Relaxed structures from a DFT study of the I2 stacking fault on (0001) in Ti (P63/mmc)

They can include metastable forms and reference structures, such as a clean host or a free molecule. Learned potentials proposed many of the starting structures, and made any amorphous part.

The alloy (Ti72), relaxed in r2SCAN:
72
Lattice="8.8094 -5.0861 0 0 10.1723 0 -1.4682 -0.8477 13.9975" pbc="T T T"
Ti 4.405 -2.543 1.15
Ti 7.341 -2.543 1.15
Ti 0 0 1.15
Ti 2.937 0 1.15
Ti 5.873 0 1.15
Ti 1.468 2.543 1.15
Ti 4.405 2.543 1.15
Ti 7.341 2.543 1.15
Ti 0 5.086 1.15
Ti 2.937 5.086 1.15
Ti 5.873 5.086 1.15
Ti 1.468 7.629 1.15
Ti 7.34 -4.239 3.486
Ti 2.936 -1.696 3.486
Ti 5.872 -1.696 3.486
Ti 1.467 0.847 3.486
Ti 4.404 0.847 3.486
Ti 7.34 0.847 3.486
Ti -0.001 3.39 3.486
Ti 2.936 3.39 3.486
Ti 5.872 3.39 3.486
Ti 1.467 5.933 3.486
Ti 4.404 5.933 3.486
Ti -0.001 8.476 3.486
Ti 4.405 -2.543 5.821
Ti 7.342 -2.543 5.821
Ti 0 0 5.821
Ti 2.937 0 5.821
Ti 5.873 0 5.821
Ti 1.469 2.543 5.821
Ti 4.405 2.543 5.821
Ti 7.342 2.543 5.821
Ti 0 5.086 5.821
Ti 2.937 5.086 5.821
Ti 5.873 5.086 5.821
Ti 1.469 7.629 5.821
Ti 7.341 -4.239 8.128
Ti 2.936 -1.696 8.128
Ti 5.873 -1.696 8.128
Ti 1.468 0.847 8.128
Ti 4.404 0.847 8.128
Ti 7.341 0.847 8.128
Ti 0 3.39 8.128
Ti 2.936 3.39 8.128
Ti 5.873 3.39 8.128
Ti 1.468 5.934 8.128
Ti 4.404 5.934 8.128
Ti 0 8.477 8.128
Ti 4.406 -2.543 10.463
Ti 7.342 -2.543 10.463
Ti 0.001 0.001 10.463
Ti 2.937 0.001 10.463
Ti 5.874 0.001 10.463
Ti 1.469 2.544 10.463
Ti 4.406 2.544 10.463
Ti 7.342 2.544 10.463
Ti 0.001 5.087 10.463
Ti 2.937 5.087 10.463
Ti 5.874 5.087 10.463
Ti 1.469 7.63 10.463
Ti 7.341 -4.238 12.8
Ti 2.936 -1.695 12.8
Ti 5.873 -1.695 12.8
Ti 1.468 0.848 12.8
Ti 4.405 0.848 12.8
Ti 7.341 0.848 12.8
Ti 0 3.391 12.8
Ti 2.936 3.391 12.8
Ti 5.873 3.391 12.8
Ti 1.468 5.934 12.8
Ti 4.405 5.934 12.8
Ti 0 8.477 12.8
